Relaxed structures: amorphous Si45Al29Sc20Y6 oxynitride with 6% N

A learned potential made each cell by melting and quenching, and set its density. DFT then relaxed only the atoms.

A cell of the glass (Al9N3O47Sc6Si13Y2), relaxed in r2SCAN:
80
Lattice="10.0999 0 0 0 10.0999 0 0 0 10.0999" pbc="T T T"
N 6.106 0.266 0.29
Si 4.576 1.086 0.288
Sc 9.514 8.556 0.336
Al 4.114 6.566 0.648
O 0.417 1.837 0.867
O 4.655 2.662 0.859
O 3.374 0.416 1.134
Si 1.349 4.963 1.2
O 3.13 7.838 1.319
O 2.957 5.183 1.35
O 0.336 6.235 1.607
O 5.665 6.569 1.553
O 8.622 10.065 1.576
Si 7.013 0.258 1.792
Y 6.733 3.738 1.796
O 1.083 9.382 1.824
Si 2.728 9.234 1.935
Al 0.069 0.726 2.164
O 8.143 7.331 2.212
O 1.161 3.837 2.445
O 6.894 1.702 2.474
Sc 3.536 3.328 2.633
Si 6.51 7.451 2.597
O 6.357 9.068 2.601
Si 9.198 6.19 2.671
O 8.39 4.826 2.786
O 5.024 4.422 3.081
O 3.301 9.45 3.475
N 0.309 1.529 3.798
O 4.276 1.87 3.867
Si 0.747 3.165 3.941
O 6.169 6.882 4.144
O 9.757 6.608 4.156
O 9.296 9.27 4.447
Si 4.039 0.409 4.497
O 2.279 3.46 4.573
Al 5.414 5.247 4.59
O 9.854 3.904 4.935
O 5.509 0.016 5.117
Si 9.526 0.708 5.082
O 6.761 4.211 5.077
O 8.078 1.408 5.244
Si 9.816 7.916 5.226
Sc 8.495 5.129 5.406
Sc 6.38 2.122 5.472
O 4.049 5.059 5.692
O 3.092 0.352 5.85
Si 2.854 4.01 6.04
Sc 6.206 8.386 6.032
O 8.468 7.383 6.093
N 1.051 8.099 6.153
O 0.055 0.532 6.548
Al 2.688 8.768 6.466
O 4.204 7.887 6.622
O 3.575 2.784 6.864
O 1.648 4.536 6.962
O 6.346 6.577 7.308
O 6.539 2.832 7.388
Al 2.847 1.212 7.604
O 8.849 4.87 7.581
Al 0.494 9.243 7.661
O 6.604 9.334 7.714
Al 4.778 6.928 8.013
O 2.236 9.634 7.981
Sc 8.238 6.878 8.072
Al 0.583 3.966 8.217
Al 7.83 3.54 8.336
O 1.526 2.173 8.487
O 9.32 2.71 8.736
Y 4.873 3.556 8.696
O 9.936 7.785 8.654
O 4.182 1.339 8.834
O 4.192 5.679 9.114
O 9.948 0.069 9.158
Si 6.306 9.024 9.285
Si 0.266 1.611 9.399
O 4.98 8.065 9.37
O 6.882 4.033 9.724
O 7.613 8.122 9.748
O 0.907 4.589 9.82

A cell of the glass (Al9N3O49Sc6Si14Y2), relaxed in r2SCAN:
83
Lattice="10.2359 0 0 0 10.2359 0 0 0 10.2359" pbc="T T T"
O 5.075 4.262 0.289
O 4.121 7.568 0.389
O 5.607 0.883 0.609
Al 10.011 4.959 0.586
Al 7.824 8.52 0.551
O 1.83 8.762 0.842
Al 1.431 2.06 0.887
O 2.614 3.37 1.017
O 10.099 3.211 1.065
Sc 5.695 6.685 1.073
O 3.192 0.86 1.203
O 9.341 8.423 1.398
O 0.803 6.065 1.522
Si 3.982 3.898 1.598
O 8.564 5.681 1.598
Sc 2.589 7.103 1.726
O 6.546 8.49 1.783
O 0.507 0.872 1.938
Al 0.574 9.377 1.856
Si 4.601 1.152 1.971
O 3.874 5.351 2.31
O 7.751 0.358 2.544
Al 9.828 6.98 2.497
Y 8.942 2.087 2.628
N 4.626 2.728 2.742
Si 7.81 5.515 3.043
O 6.232 5.949 2.952
Si 6.625 9.574 3.026
N 5.108 0.114 3.247
O 0.885 8.13 3.15
O 3.764 7.637 3.307
O 7.986 3.994 3.587
Al 4.517 6.124 3.942
O 8.77 6.527 3.868
O 6.995 8.792 4.408
Si 4.378 3.005 4.51
O 2.82 3.424 4.677
Sc 2.198 8.137 4.684
O 2.763 10.032 4.658
Si 4.304 0.138 4.801
O 9.276 2.037 4.793
O 0.554 4.749 4.754
O 5.197 4.356 4.993
O 2.942 6.01 4.975
Si 2.037 4.704 5.327
Sc 9.06 4.137 5.362
O 5.542 6.771 5.445
N 4.682 1.671 5.611
Si 6.172 8.264 5.69
O 4.918 9.269 5.858
O 0.931 7.989 6.192
Si 9.604 1.521 6.292
Al 6.046 5.269 6.265
O 7.766 5.272 6.436
O 0.914 1.199 6.518
O 8.681 0.344 6.892
O 1.92 4.546 6.948
O 9.272 2.921 7.118
O 7.007 8.176 7.065
Si 4.666 1.653 7.378
Si 0.733 8.051 7.758
Al 8.154 9.264 7.814
Al 1.651 0.807 7.987
O 3.431 0.805 8.012
O 4.549 3.163 7.972
O 5.817 5.336 8.067
O 5.981 1.042 8.18
O 9.364 8.028 8.217
Sc 7.9 6.193 8.337
Si 1.848 5.222 8.409
O 1.532 9.325 8.401
O 1.373 6.756 8.469
Si 4.716 4.467 8.91
O 3.36 5.298 8.968
Sc 9.529 2.96 9.129
O 1.012 1.624 9.41
O 0.905 4.407 9.386
O 8.798 4.883 9.392
O 7.567 9.78 9.501
Si 6.736 1.014 9.649
O 7.833 2.118 9.916
O 7.111 7.152 9.933
Y 3.362 9.459 9.894

A cell of the glass (Al9N3O49Sc6Si14Y2), relaxed in r2SCAN:
83
Lattice="10.2359 0 0 0 10.2359 0 0 0 10.2359" pbc="T T T"
O 8.916 1.289 0.137
O 3.569 2.814 0.113
O 8.268 4.281 0.096
O 7.286 9.239 0.205
O 5.5 7.378 0.575
Sc 2.358 9.449 0.718
Si 6.759 4.043 0.846
O 1.963 5.246 0.788
O 0.247 9.201 1.143
O 6.684 2.463 1.341
O 4.006 0.041 1.357
O 9.336 6.234 1.509
Al 8.297 1.735 1.737
Sc 4.424 1.842 1.785
O 2.138 2.59 2.143
Al 2.64 4.258 2.056
Sc 1.106 6.883 2.055
O 2.642 7.991 2.107
O 6.803 4.93 2.262
O 4.325 4.086 2.529
Y 4.83 8.236 2.452
O 9.127 2.972 2.634
O 8.462 0.242 2.84
Al 10.082 9.572 2.842
O 5.857 0.469 3.28
Si 5.498 4.883 3.331
O 1.805 5.327 3.31
Sc 8.473 6.68 3.272
O 0.961 0.534 3.358
O 10.026 7.888 3.401
O 7.155 8.274 3.373
Si 1.825 1.865 3.583
O 5.218 6.396 3.721
Si 7.188 9.865 3.742
O 3.383 1.453 3.913
Si 9.456 3.257 4.19
N 0.96 3.062 4.516
O 5.868 3.949 4.64
N 9.522 5.034 4.635
Al 4.62 0.444 4.658
Si 1.054 4.785 4.684
O 4.556 8.937 4.706
O 8.547 2.341 5.106
O 7.283 10.033 5.338
O 1.767 5.464 5.976
Al 8.488 0.915 6.058
O 4.407 5.472 6.13
Y 5.517 7.691 6.129
O 9.766 9.971 6.062
O 4.968 1.14 6.177
Si 5.774 4.542 6.172
O 6.934 5.734 6.17
Al 8.739 5.66 6.375
O 9.075 7.376 6.574
Si 3.032 5.738 6.977
O 3.436 7.345 7.137
Si 9.847 8.723 7.078
O 1.174 8.359 7.227
O 5.569 3.685 7.487
O 9.039 4.399 7.504
Si 4.311 0.992 7.618
O 3.398 9.865 7.581
O 8.229 1.465 7.708
Si 2.591 8.524 7.937
O 3.275 2.214 7.981
O 6.278 8.376 8.241
N 2.898 4.981 8.465
O 9.331 9.282 8.559
Sc 9.075 2.979 8.706
Sc 7.152 0.071 8.805
O 5.408 0.96 8.793
Al 4.414 3.713 8.907
O 0.917 3.36 9.343
Al 2.211 2.128 9.411
O 0.141 5.828 9.393
Si 1.523 4.913 9.472
O 2.51 8.198 9.487
O 7.83 6.746 9.595
O 1.373 0.64 9.707
Si 6.632 7.875 9.808
Al 9.977 10.151 9.953
O 5.624 4.368 10.053
Si 8.961 5.824 10.215

A cell of the glass (Al9N3O47Sc6Si13Y2), relaxed in r2SCAN:
80
Lattice="10.0999 0 0 0 10.0999 0 0 0 10.0999" pbc="T T T"
Sc 3.369 7.692 0.008
O 2.407 1.265 0.212
O 8.428 2.858 0.183
O 5.274 7.226 0.255
Al 8.915 9.198 0.528
O 4.09 9.518 0.624
Si 2.252 5.308 0.96
Sc 6.856 6.339 0.991
Al 4.997 3.416 1.213
O 0.952 4.347 1.154
Si 3.443 0.707 1.383
O 7.642 10.006 1.388
O 2.057 6.875 1.464
O 4.555 1.811 1.652
N 3.653 4.673 1.684
O 10.073 8.722 1.771
O 0.295 1.941 2.168
N 6.021 4.33 2.545
O 8.248 6.603 2.464
O 2.666 0.227 2.753
Sc 0.376 7.035 2.75
Sc 0.535 0.159 2.906
Si 4.587 5.2 2.987
O 5.081 6.764 3.036
Al 7.364 0.234 3.103
Sc 0.382 3.617 3.235
O 7.019 1.903 3.483
O 6.088 9.219 3.463
Si 7.049 3.461 3.612
O 8.563 4.115 3.654
O 1.388 5.337 3.663
Si 5.246 8.047 4.097
O 1.331 8.331 4.176
O 8.886 10.054 4.166
Sc 7.85 6.069 4.293
Al 2.786 9.829 4.537
O 4.001 4.85 4.609
O 3.837 8.408 4.694
O 9.523 6.867 4.75
O 1.103 0.658 4.868
O 6.536 4.222 5.055
Al 2.117 5.038 5.245
O 6.266 7.292 5.197
O 1.094 3.442 5.407
O 3.755 0.807 5.505
Si 0.598 7.689 5.515
Si 9.768 0.216 5.575
Si 5.111 4.382 5.87
O 6.364 1.143 6.29
O 1.515 6.517 6.254
O 9.005 1.339 6.467
O 4.643 3.016 6.505
N 0.074 8.937 6.525
Si 4.777 1.377 6.573
O 5.251 5.622 6.876
Si 6.168 6.997 6.855
Si 1.431 3.254 7.023
O 2.564 4.494 6.976
O 7.72 6.614 7.118
Si 7.594 1.488 7.318
O 5.58 8.162 7.733
O 1.728 1.843 7.771
O 7.507 3.061 7.811
Al 1.431 5.656 8.015
O 4.412 0.85 8.093
O 0.468 4.071 8.108
Al 0.572 8.78 8.308
O 7.476 0.499 8.55
O 0.186 6.956 8.536
O 2.316 8.984 8.637
Al 2.761 0.634 8.652
Al 8.532 6.625 8.652
Si 7.39 3.626 9.353
O 2.513 5.727 9.45
O 9.984 9.925 9.442
O 7.799 5.255 9.511
Y 6.053 9.369 9.499
O 5.855 3.597 9.839
O 7.979 7.841 9.857
Y 0.34 2.402 10.049

A cell of the glass (Al8N3O46Sc6Si14Y), relaxed in r2SCAN:
78
Lattice="10.0242 0 0 0 10.0242 0 0 0 10.0242" pbc="T T T"
O 4.322 3.798 0.052
O 8.733 4.717 0.116
O 5.912 5.701 0.132
Si 4.313 5.436 0.283
Si 4.594 9.331 0.29
Y 1.607 7.323 0.408
O 0.277 9.177 0.547
O 7.808 7.546 1.096
O 6.492 3.048 1.337
Sc 4.707 2.205 1.365
O 0.515 3.653 1.561
Si 9.452 4.851 1.601
O 3.8 6.018 1.728
O 0.175 6.275 1.724
O 4.509 9.062 1.855
O 1.478 1.234 2.142
Al 0.736 9.666 2.175
O 3.052 3.351 2.366
Si 1.493 2.794 2.497
O 1.904 8.387 2.47
O 8.321 4.845 2.764
Sc 8.404 7.301 2.782
Al 3.681 4.837 3.083
O 9.201 9.33 3.147
Sc 3.648 7.982 3.218
O 8.423 1.86 3.307
Sc 7.088 3.282 3.262
O 5.08 1.807 3.35
O 5.327 4.809 3.794
O 6.659 7.187 3.757
O 1.067 3.124 4.03
O 2.668 5.826 4.055
Si 8.944 0.598 4.15
O 4.254 9.464 4.549
Si 4.364 1.077 4.606
O 0.457 0.679 4.721
Si 5.872 6.146 4.671
O 2.915 1.653 5.054
Si 1.327 1.983 5.145
O 7.932 0.499 5.43
N 4.538 6.95 5.405
Si 3.028 6.113 5.633
O 7.17 3.02 5.671
O 6.92 5.547 5.766
O 5.359 1.217 5.872
Al 4.792 8.65 6.12
Si 6.909 1.479 6.228
O 1.951 7.166 6.17
O 9.135 7.913 6.418
O 0.697 2.458 6.531
O 3.14 4.734 6.453
Si 7.014 4.285 6.753
O 6.457 8.781 6.799
Al 0.678 7.676 7.168
O 3.715 9.414 7.238
Si 7.846 8.074 7.356
O 8.323 4.265 7.706
O 6.932 1.418 7.832
O 5.776 4.049 7.781
O 1.126 9.273 7.994
Si 0.96 2.34 8.148
Sc 3.307 3.904 8.174
Si 2.664 0.016 8.257
O 7.569 6.78 8.267
N 2.519 1.703 8.35
O 8.211 9.273 8.513
O 1.06 3.931 8.575
Al 9.649 5.026 8.612
O 0.412 6.611 8.572
Al 6.431 9.961 8.633
O 9.796 1.571 8.903
Al 9.77 9.887 9.093
O 3.222 5.908 9.233
N 5.647 8.491 9.384
Sc 6.839 3.94 9.568
O 3.021 9.297 9.733
Al 6.798 7.208 9.799
O 5.184 0.845 9.965

A cell of the glass (Al9N3O47Sc6Si13Y2), relaxed in r2SCAN:
80
Lattice="10.0999 0 0 0 10.0999 0 0 0 10.0999" pbc="T T T"
O 7.653 0.052 0.051
O 7.973 4.389 0.166
N 4.652 6.389 0.292
Al 2.824 0.539 0.411
O 1.073 0.558 0.64
Al 4.561 2.663 0.783
Al 3.551 7.875 0.914
O 8.812 2.002 1.132
O 5.521 8.933 1.154
Al 7.406 1.104 1.492
O 5.673 1.475 1.522
O 2.984 2.13 1.567
O 2.03 7.1 1.576
Y 0.652 2.83 1.706
Si 8.211 4.985 1.701
Si 5.151 5.639 1.731
O 9.694 5.706 1.784
O 3.312 9.557 1.833
O 4.656 4.087 1.985
O 6.793 5.726 1.966
Si 1.149 6.008 2.438
Al 5.09 0.008 2.58
O 1.818 4.509 2.556
O 9.652 9.081 2.792
Sc 1.362 9.769 2.751
O 7.206 0.073 2.888
O 4.6 6.666 2.928
O 8.345 3.894 2.961
Sc 3.254 2.827 3.396
O 1.18 1.592 3.517
Si 8.249 9.092 3.555
O 7.556 7.653 3.729
O 4.422 1.253 3.877
O 1.167 6.608 3.962
Al 5.894 7.376 4.05
O 5.188 9.008 4.171
O 2.445 9.093 4.389
Si 8.452 3.882 4.623
Sc 3.134 6.934 4.674
O 9.988 4.261 5.014
O 8.488 9.726 5.051
O 8.466 2.32 5.195
Al 4.815 0.259 5.303
O 7.286 4.689 5.326
Sc 0.579 2.259 5.381
O 2.579 2.782 5.413
O 5.22 6.479 5.404
O 2.677 5.302 5.717
Si 2.19 9.2 5.987
Sc 0.542 6.172 6.061
O 0.771 10.028 6.207
O 5.994 1.125 6.324
Al 5.957 5.176 6.34
Si 3.166 3.947 6.401
O 2.091 7.64 6.388
Si 9.337 9.308 6.357
O 4.783 3.765 6.524
Al 7.665 1.578 6.591
O 9.462 7.754 6.57
N 3.613 9.856 6.739
O 8.624 0.268 7.409
O 0.348 2.388 7.397
O 0.41 5.091 7.691
O 2.604 3.683 7.896
Sc 5.052 1.969 8.028
O 7.456 2.736 8.019
O 4.666 7.496 7.959
N 6.396 5.368 8.142
Si 0.969 3.69 8.2
Si 4.152 9.021 8.152
O 5.51 9.86 8.686
Si 6.98 4.026 9.001
Si 5.634 6.637 8.998
Y 9.563 1.217 9.321
O 6.848 7.699 9.368
O 3.796 1.596 9.473
O 3.159 9 9.483
O 5.632 3.265 9.574
O 0.657 3.227 9.703
Si 6.422 9.147 9.917
